Relaxed structures: amorphous Si57Al27Y16 oxide

A learned potential made each cell by melting and quenching, and DFT then relaxed it at 0 K.

A cell of the glass, with its volume free (Al10O66Si21Y6), relaxed in r2SCAN+rVV10:
103
Lattice="11.0632 0 0 0 11.0632 0 0 0 11.0632" pbc="T T T"
Y 1.742 1.903 0.088
O 10.723 2.878 0.165
Al 1.826 8.387 0.209
O 4.216 5.719 0.586
O 9.034 0.281 0.844
O 9.284 4.836 0.824
O 3.599 3.165 0.91
Si 9.021 6.465 0.897
Si 4.648 7.236 0.924
O 3.34 8.137 0.957
Al 10.637 10.477 1.201
O 6.489 9.828 1.29
O 0.915 9.278 1.376
O 0.502 0.859 1.54
O 7.652 6.801 1.694
O 5.783 1.298 1.753
O 10.24 6.998 1.861
Y 9.804 2.258 2.121
Al 4.538 2.424 2.178
Si 6.004 10.914 2.353
O 5.173 7.112 2.494
O 10.149 9.768 2.838
O 3.246 1.537 2.973
O 8.058 3.232 2.956
Si 6.733 6.905 3.002
O 4.643 10.333 3.03
O 5.295 3.635 3.133
O 0.702 5.133 3.054
Si 10.988 6.535 3.211
Al 0.942 9.329 3.205
O 1.154 7.6 3.504
Si 6.792 3.932 3.628
O 7.07 10.859 3.596
Si 3.518 0.176 3.784
O 6.91 5.544 3.826
O 7.077 8.18 3.907
O 2.3 10.195 3.908
O 0.146 2.774 4.108
O 9.758 0.812 4.2
Si 9.806 10.259 4.355
Al 0.958 4.279 4.537
O 9.949 6.464 4.48
Y 3.141 6.953 4.6
Si 7.11 9.609 4.63
O 0.119 9.693 4.973
Si 10.42 1.907 5.244
O 6.712 3.403 5.223
O 2.521 4.857 5.202
O 4.171 0.645 5.257
O 8.6 9.728 5.259
O 4.884 7.246 5.716
O 5.939 9.691 5.756
O 9.155 2.577 5.94
O 0.058 4.692 5.978
Si 9.961 5.822 6.019
O 2.103 8.048 6.177
O 0.272 1.239 6.335
Si 7.929 3.511 6.335
Al 1.169 9.534 6.337
O 8.513 5.023 6.397
Y 4.961 2.522 6.494
Si 5.583 8.307 6.711
Al 4.151 10.657 6.729
Al 2.607 4.441 6.946
O 2.368 10.773 6.898
O 2.579 2.687 7.128
O 4.402 4.554 7.144
O 10.022 6.902 7.169
Al 1.612 1.257 7.415
O 7.091 2.749 7.507
O 6.885 8.007 7.529
O 4.364 9.095 7.499
O 4.817 0.78 7.865
O 0.283 9.512 7.855
O 1.852 5.535 8.111
Y 2.673 7.836 8.3
Si 5.081 5.262 8.512
O 6.649 5.311 8.485
Y 8.275 6.711 8.473
O 4.299 6.636 8.764
O 0.977 0.821 9.051
Al 7.598 2.254 9.148
O 8.674 0.866 9.223
Si 0.625 10.286 9.208
Si 4.907 0.761 9.567
O 4.587 4.133 9.629
O 10.775 4.969 9.604
Si 1.232 5.476 9.619
O 8.582 3.57 9.69
O 6.138 1.729 9.9
O 1.883 9.479 9.872
O 5.253 10.276 10.004
O 3.476 1.145 10.146
O 1.463 6.957 10.24
O 7.801 9.594 10.184
O 10.434 10.183 10.321
Si 8.839 10.839 10.349
O 2.102 4.377 10.484
O 9.001 7.05 10.497
Si 9.821 4.039 10.557
Si 6.309 9.376 10.818
Si 3.71 4.386 10.936
O 5.761 7.843 10.951

A cell of the glass, with its volume free (Al10O66Si21Y6), relaxed in r2SCAN+rVV10:
103
Lattice="10.8708 0 0 0 10.8708 0 0 0 10.8708" pbc="T T T"
O 1.241 3.424 0.076
O 7.33 7.184 0.121
O 9.755 7.852 0.103
Si 5.74 6.951 0.198
O 1.123 6.23 0.434
O 0.117 1.194 0.459
Y 9.737 10.16 0.457
Si 1.586 1.821 0.57
O 4.531 3.176 0.575
Si 8.784 6.691 0.666
O 8.678 2.881 0.845
Si 1.313 4.777 1.064
O 2.833 4.796 1.716
O 5.356 6.489 1.701
O 2.363 8.83 1.718
O 2.478 2.152 1.923
Si 3.705 3.383 1.875
O 8.347 0.596 1.975
O 10.609 9.396 2.173
Si 8.426 2.237 2.294
O 8.784 6.444 2.274
O 0.403 4.494 2.431
Y 3.363 7.165 2.542
O 7.852 8.893 2.463
Si 1.22 9.326 2.737
O 9.794 2.396 3.134
O 7.192 2.819 3.113
Si 7.996 10.326 3.127
O 4.141 0.386 3.167
O 4.325 3.212 3.319
Y 6.811 7.217 3.372
O 4.917 8.601 3.447
O 1.554 10.693 3.521
Al 2.619 1.199 3.619
Si 0.12 3.34 3.618
O 1.188 7.966 3.794
Si 5.075 10.167 3.834
O 6.59 10.737 3.753
Y 10.079 6.431 4.127
O 1.299 2.431 4.195
Al 5.85 3.084 4.17
O 9.168 10.458 4.238
O 3.514 6.01 4.338
O 10.419 4.316 4.807
O 8.076 6.074 4.876
O 5.787 4.738 5.003
O 3.076 1.246 5.409
O 5.663 1.983 5.494
Si 4.263 5.292 5.53
Al 1.478 8.266 5.538
O 4.881 10.261 5.532
O 6.41 8.285 5.626
Si 9.726 9.824 5.591
O 9.024 8.356 5.814
O 0.443 9.707 5.768
Si 4.548 0.959 5.975
O 0.538 6.855 6.041
O 3.016 8.558 6.114
Al 7.188 5.214 6.176
O 3.531 4.085 6.309
Al 4.692 8.383 6.332
Y 1.136 1.091 6.375
O 8.049 3.663 6.419
Al 9.794 3.804 6.399
O 4.732 6.471 6.598
Si 7.629 8.162 6.69
O 9.316 10.859 6.736
O 10.287 2.264 6.95
O 7.375 6.721 7.398
O 10.242 5.042 7.513
Si 0.535 6.157 7.541
O 4.462 0.912 7.597
O 6.259 4.647 7.746
O 7.152 1.032 7.775
O 1.737 2.787 7.836
Si 2.755 4.036 7.779
O 1.961 5.457 7.808
O 7.698 9.29 7.88
Al 7.244 3.169 7.98
Si 8.358 10.776 8.015
Al 5.682 6.327 8.132
O 5.176 8.302 8.143
O 1.04 0.288 8.426
Si 5.697 1.015 8.624
O 0.36 7.283 8.657
O 3.771 4.042 8.985
Y 10.686 2.219 9.071
O 5.936 2.501 9.168
O 8.605 3.274 9.166
O 3.188 9.593 9.193
O 9.128 0.29 9.355
Si 4.73 9.219 9.436
Si 1.873 10.44 9.608
O 5.626 10.597 9.578
O 5.178 6.051 9.82
Al 5.159 3.974 10.016
Al 0.511 7.618 10.328
O 0.866 9.39 10.351
O 2.475 0.841 10.512
Si 8.248 3.983 10.616
O 6.742 4.401 10.72
O 9.218 5.283 10.813
O 5.004 8.397 10.799

A cell of the glass, with its volume free (Al10O66Si21Y6), relaxed in r2SCAN+rVV10:
103
Lattice="11.271 0 0 0 11.271 0 0 0 11.271" pbc="T T T"
O 5.838 7.726 0.046
Si 4.947 10.87 0.03
O 7.103 2.119 0.055
O 3.364 4.845 0.092
O 1.511 9.291 0.113
O 10.085 4.78 0.161
Al 7.749 0.417 0.308
O 6.429 10.556 0.621
O 9.058 10.591 0.597
O 1.105 6.764 0.719
Y 1.232 4.568 0.768
Y 7.714 8.474 0.798
Si 2.636 0.98 0.856
Al 4.351 3.605 0.871
O 2.948 2.56 1.094
O 3.965 0.089 1.229
Si 9.251 5.192 1.531
O 8.279 6.463 1.522
Y 11.027 10.175 1.455
Si 7.148 2.837 1.586
O 1.373 0.589 1.809
O 8.341 3.863 1.797
O 5.681 3.311 1.965
O 7.752 1.392 2.166
O 10.272 8.328 2.225
O 2.234 5.255 2.608
O 10.403 5.497 2.621
O 10.266 0.86 2.797
Y 0.744 7.223 2.923
O 0.883 3.136 2.986
O 7.515 8.722 3.138
Al 0.634 1.436 3.166
Si 8.8 1.123 3.448
O 1.033 9.4 3.583
Si 1.978 4.107 3.725
Y 8.902 7.087 3.761
O 8.286 11.051 4.124
O 3.247 3.186 4.153
O 8.724 2.347 4.447
Si 7.454 9.706 4.409
O 1.1 0.641 4.618
O 7.409 5.876 4.641
O 10.943 6.89 4.94
O 5.949 10.079 4.851
Si 0.861 10.349 4.875
O 5.03 1.306 4.978
O 5.564 3.972 5.031
O 1.383 4.936 4.971
Si 4.447 2.818 5.194
O 8.378 8.96 5.61
O 10.686 10.131 5.613
O 10.158 4.374 5.728
Si 6.51 5.118 5.698
Si 0.027 5.471 5.688
Si 5.504 0.007 5.877
Al 8.954 3.185 5.918
O 1.916 9.876 6.077
O 7.568 4.214 6.632
Si 9.574 9.537 6.624
O 3.907 2.836 6.71
O 5.694 6.077 6.706
O 6.753 0.297 6.801
O 4.283 10.698 6.791
O 3.239 7.106 7.022
O 0.446 5.864 7.228
O 1.359 3.308 7.274
Si 2.756 10.708 7.253
O 8.781 2.205 7.406
Y 1.374 7.928 7.359
O 10.29 8.358 7.495
O 2.283 0.924 7.578
Si 2.659 2.499 7.68
Si 4.557 6.574 7.753
O 9.1 10.585 7.782
Al 7.924 0.713 7.981
Al 7.704 3.418 8.196
Al 0.65 4.467 8.313
O 2.23 9.819 8.527
O 6.524 2.224 8.623
O 4.215 5.298 8.712
O 5.159 7.723 8.743
O 10.561 3.769 9.101
O 3.144 2.941 9.172
O 9.543 6.174 9.24
Al 10.115 7.744 9.161
O 0.628 7.716 9.516
O 8.041 4.151 9.706
Si 3.289 4.489 9.735
O 1.677 4.948 9.668
O 8.084 0.36 9.763
Al 9.39 10.428 9.847
Si 9.531 4.723 9.856
Al 1.485 10.511 10.011
Si 5.913 2.209 10.097
O 9.03 8.72 10.093
O 11.056 10.732 10.053
O 5.114 0.84 10.263
Si 4.695 8.08 10.267
O 3.167 7.449 10.408
O 4.37 9.68 10.408
O 2.243 0.653 10.616
O 5.161 3.514 10.573
Si 1.635 7.752 10.835

A cell of the glass, with its volume free (Al10O66Si21Y6), relaxed in r2SCAN+rVV10:
103
Lattice="11.1783 0 0 0 11.1783 0 0 0 11.1783" pbc="T T T"
Si 10.359 7.345 0.021
Al 3.636 3.232 0.244
O 0.702 7.826 0.172
O 11.161 10.711 0.16
O 4.8 1.972 0.492
Si 3.95 6.254 0.68
O 4.356 4.716 0.771
O 1.864 3.112 1.006
O 7.498 2.112 1.085
Al 8.114 9.668 1.094
O 9.824 6.364 1.181
O 2.886 9.099 1.292
O 5.125 7.151 1.387
Si 1.81 7.922 1.353
O 2.532 6.47 1.464
Y 4.984 9.313 1.483
Y 7.13 6.24 1.636
Al 10.921 0.025 1.785
O 6.772 10.696 1.827
O 10.836 1.814 1.934
O 7.648 8.29 2.143
O 9.405 10.373 2.128
Si 0.873 2.896 2.34
O 0.059 4.276 2.54
Al 10.038 5.451 2.614
Y 8.726 2.358 2.738
O 0.92 8.132 2.712
O 8.454 4.545 2.845
O 0.836 10.794 3.084
Al 6.62 11.047 3.536
O 1.612 2.444 3.666
Y 9.164 8.777 3.738
Si 1.187 9.38 3.737
O 5.092 10.148 3.719
O 9.295 6.576 3.8
O 6.692 5.845 3.904
O 6.823 1.581 4.02
O 4.608 7.687 4.428
Si 8.238 5.429 4.466
O 2.623 9.446 4.45
O 9.744 1.403 4.553
O 8.025 10.492 4.636
Si 4.192 9.203 4.725
O 0.016 9.025 4.801
O 9.429 4.419 5.124
Al 5.705 6.579 5.197
Si 8.931 0.419 5.548
Y 0.778 1.78 5.478
Si 6.538 1.871 5.641
O 0.178 6.301 5.675
O 5.163 1.189 6.039
O 6.583 3.455 5.972
O 7.72 6.021 5.995
O 9.141 8.158 6.029
Si 10.614 4.949 6.146
Al 10.931 7.906 6.141
O 4.936 5.47 6.273
O 6.501 8.076 6.309
O 4.465 9.617 6.27
O 7.813 1.193 6.423
O 0.505 3.772 6.395
O 10.153 11.038 6.489
O 2.386 2.025 6.841
Si 7.962 7.397 6.821
Si 5.686 4.292 7.08
Al 4 1.577 7.279
Si 5.464 8.922 7.318
O 9.923 5.364 7.558
O 0.107 8.788 7.551
O 4.527 3.298 7.67
Y 2.368 4.24 7.806
Si 10.532 10.167 7.878
O 2.515 6.387 8.125
O 6.632 4.905 8.238
O 4.787 7.798 8.214
O 6.284 9.976 8.245
O 3.963 0.253 8.416
O 7.963 7.509 8.398
O 0.426 11.09 8.644
O 9.181 9.998 8.703
Si 3.341 7.483 8.934
Si 10.128 5.157 9.14
O 2.761 9.027 9.134
O 0.382 4.474 9.474
Al 8.441 8.712 9.55
Si 3.327 10.498 9.55
O 8.853 4.324 9.671
Si 7.245 4.69 9.734
O 10.182 6.658 9.758
Si 6.164 10.538 9.771
O 2.78 3.427 9.867
O 6.589 0.858 10.046
Si 0.687 0.368 10.179
O 0.232 1.892 10.247
O 6.435 3.405 10.255
O 2.299 0.182 10.424
O 3.737 6.879 10.385
Al 1.149 3.278 10.492
O 4.713 10.16 10.475
O 7.178 9.535 10.616
O 7.101 5.927 10.735
O 9.276 8.566 11.129
Si 6.34 2.069 11.152

A cell of the glass, with its volume free (Al10O66Si21Y6), relaxed in r2SCAN+rVV10:
103
Lattice="11.3666 0 0 0 11.3666 0 0 0 11.3666" pbc="T T T"
O 4.273 5.083 0.028
Si 2.687 4.825 0.069
O 0.22 2.295 0.241
O 1.918 6.262 0.228
Si 4.508 10.669 0.313
O 9.577 0.422 0.674
O 6.553 4.022 0.722
O 9.765 9.191 0.721
O 2.921 10.934 0.734
O 8.925 2.986 0.909
Si 10.154 1.894 0.954
O 1.631 8.741 1.139
Si 5.402 5.063 1.186
Si 9.545 7.485 1.219
O 2.413 3.86 1.404
Si 1.316 7.175 1.412
O 5.941 6.503 1.554
O 11.059 7.058 1.601
O 5.348 10.696 1.649
Si 9.457 10.549 1.711
Al 0.948 2.87 1.936
O 8.092 10.541 2.435
O 10.676 2.096 2.477
O 4.802 4.281 2.519
O 8.643 7.632 2.499
O 2.14 1.815 2.713
O 1.921 6.556 2.801
O 10.7 10.653 2.802
Y 1.937 10.947 2.816
Al 3.403 3.178 2.894
O 0.342 4.346 2.861
Al 7.028 6.911 2.864
Al 6.451 10.266 2.89
Y 9.481 4.058 3.012
O 7.803 5.233 3.052
O 6.347 8.596 3.34
Si 1.368 5.312 3.708
O 4.545 2.207 3.933
O 2.605 4.31 4.169
Y 6.228 4.283 4.287
O 1.946 9.169 4.274
O 3.488 11.087 4.343
O 6.106 11.316 4.282
Si 10.427 10.975 4.42
O 8.252 3.053 4.54
O 6.118 6.429 4.549
Si 4.731 0.755 4.627
O 0.539 0.176 4.815
O 9.224 0.601 4.776
O 0.526 5.939 4.926
Al 5.975 8.098 4.974
O 10.131 9.518 5.078
O 4.679 9.174 5.528
Si 3.065 9.53 5.455
Si 8.673 1.91 5.608
Y 0.535 7.941 5.559
O 7.296 8.705 5.992
O 2.036 1.896 6.225
O 5.31 3.709 6.224
Si 1.338 0.484 6.288
O 4.862 0.961 6.256
Y 3.109 3.724 6.299
O 2.633 8.057 6.343
Al 8.948 9.104 6.362
O 7.396 1.564 6.538
O 9.916 2.422 6.526
O 2.273 10.54 6.519
Y 6.169 10.522 6.846
Al 5.853 2.272 7
O 2.898 5.555 7.224
O 10.162 8.135 7.163
O 8.551 10.52 7.293
O 0.119 0.481 7.379
Si 2.62 7.044 7.66
Si 10.622 1.794 7.863
O 0.967 7.167 7.891
O 4.858 9.779 8.261
Si 10.812 7.352 8.454
O 5.512 2.18 8.682
O 0.095 2.853 8.67
O 9.952 6.067 8.707
Si 8.573 11.218 8.746
O 9.431 1.2 8.823
O 3.59 7.539 8.848
O 6.976 0.052 9.002
Si 3.905 9.09 9.328
O 2.426 9.7 9.548
Si 6.073 1.198 9.803
O 10.938 8.276 9.801
O 9.13 10.152 9.805
O 8.214 4.251 10.023
Al 0.467 3.528 10.208
O 2.127 4.019 10.182
Al 9.474 5.439 10.253
Si 10.433 9.603 10.536
O 4.924 0.511 10.674
O 7.17 1.875 10.768
O 4.575 9.258 10.846
O 0.253 10.567 10.933
O 10.833 4.683 10.962
Al 1.839 9.884 11.142
Si 7.671 3.345 11.192
O 8.962 6.74 11.327

A cell of the glass, with its volume free (Al10O66Si21Y6), relaxed in r2SCAN+rVV10:
103
Lattice="11.0764 0 0 0 11.0764 0 0 0 11.0764" pbc="T T T"
O 8.848 8.298 0.337
Si 3.854 2.124 0.506
O 8.258 5.752 0.461
O 9.136 2.451 0.841
O 4.584 6.306 0.79
O 1.75 10.377 0.751
O 2.734 3.142 1.047
Al 2.846 6.581 1.03
Si 8.319 7.122 1.319
O 6.826 0.012 1.406
O 0.305 8.246 1.618
O 4.493 1.221 1.676
O 6.763 7.42 1.761
O 2.969 8.237 1.777
Si 1.608 9.16 1.795
O 1.921 5.442 1.918
Si 5.703 6.128 1.937
O 6.335 4.695 1.996
O 0.289 3.287 2.055
Si 9.86 2.691 2.237
Si 1.807 3.854 2.192
Si 5.939 0.909 2.411
O 9.201 6.958 2.662
O 9.853 1.255 3.016
O 6.645 2.175 3.073
O 8.989 3.804 3.071
Al 7.207 3.798 3.204
Al 10.468 8.156 3.159
Y 4.909 8.83 3.297
O 9.573 9.646 3.34
O 1.389 9.84 3.26
O 5.095 6.605 3.4
O 2.369 3.447 3.641
O 5.554 10.942 3.627
Si 9.473 0.021 3.975
O 7.272 5.047 4.533
Y 9.469 5.578 4.545
O 0.002 7.24 4.547
O 4.734 4.147 4.639
O 2.774 0.318 4.742
O 3.228 8.659 4.671
Si 2.174 9.899 4.673
O 8.05 0.239 4.831
Al 5.623 5.589 4.824
Si 3.178 3.922 4.97
O 10.371 0.194 5.341
O 10.722 4.127 5.349
O 6.043 9.188 5.266
Al 6.317 11 5.319
O 2.544 5.26 5.6
O 3.14 2.652 6.002
Y 1.881 7.181 5.966
O 1.237 9.62 5.966
Si 3.439 1.064 6.06
O 5.357 6.716 6.109
O 4.972 0.66 6.17
Al 8.956 0.665 6.479
Si 10.546 3.087 6.524
Si 6.052 8.108 6.478
Al 0.656 0.136 6.576
O 0.605 1.946 6.677
O 9.108 2.397 6.669
O 7.657 7.835 6.693
O 7.315 0.346 7.14
O 9.531 6.129 7.162
O 2.477 0.54 7.284
O 10.243 11.049 7.742
O 5.374 8.669 7.811
O 10.996 3.958 7.922
Si 8.532 7.273 7.903
O 0.902 6.382 8.076
O 2.947 7.639 8.063
Si 10.644 5.499 8.213
O 5.971 2.509 8.286
Si 6.726 1.11 8.477
Y 1.779 2.321 8.561
O 9.331 8.392 8.685
O 3.47 3.452 8.755
O 7.649 6.432 9
Si 1.794 7.341 9.142
Si 5.009 3.462 9.229
Al 4.964 9.668 9.179
O 5.802 0.067 9.295
Si 10.573 0.284 9.318
O 5.553 4.953 9.276
O 1.113 0.024 9.361
Y 4.812 6.845 9.495
O 7.981 1.132 9.55
O 10.554 1.874 9.619
O 8.279 3.868 9.604
O 10.056 5.751 9.7
O 0.745 8.337 9.83
O 3.359 9.727 9.792
Si 8.448 5.381 9.99
Al 8.973 2.431 10.23
Al 10.16 8.616 10.226
O 5.869 8.686 10.334
O 2.579 6.585 10.355
O 9.853 10.376 10.365
Si 2.339 10.773 10.387
O 2.984 1.203 10.495
O 5.045 2.805 10.745
Y 7.478 10.166 10.771
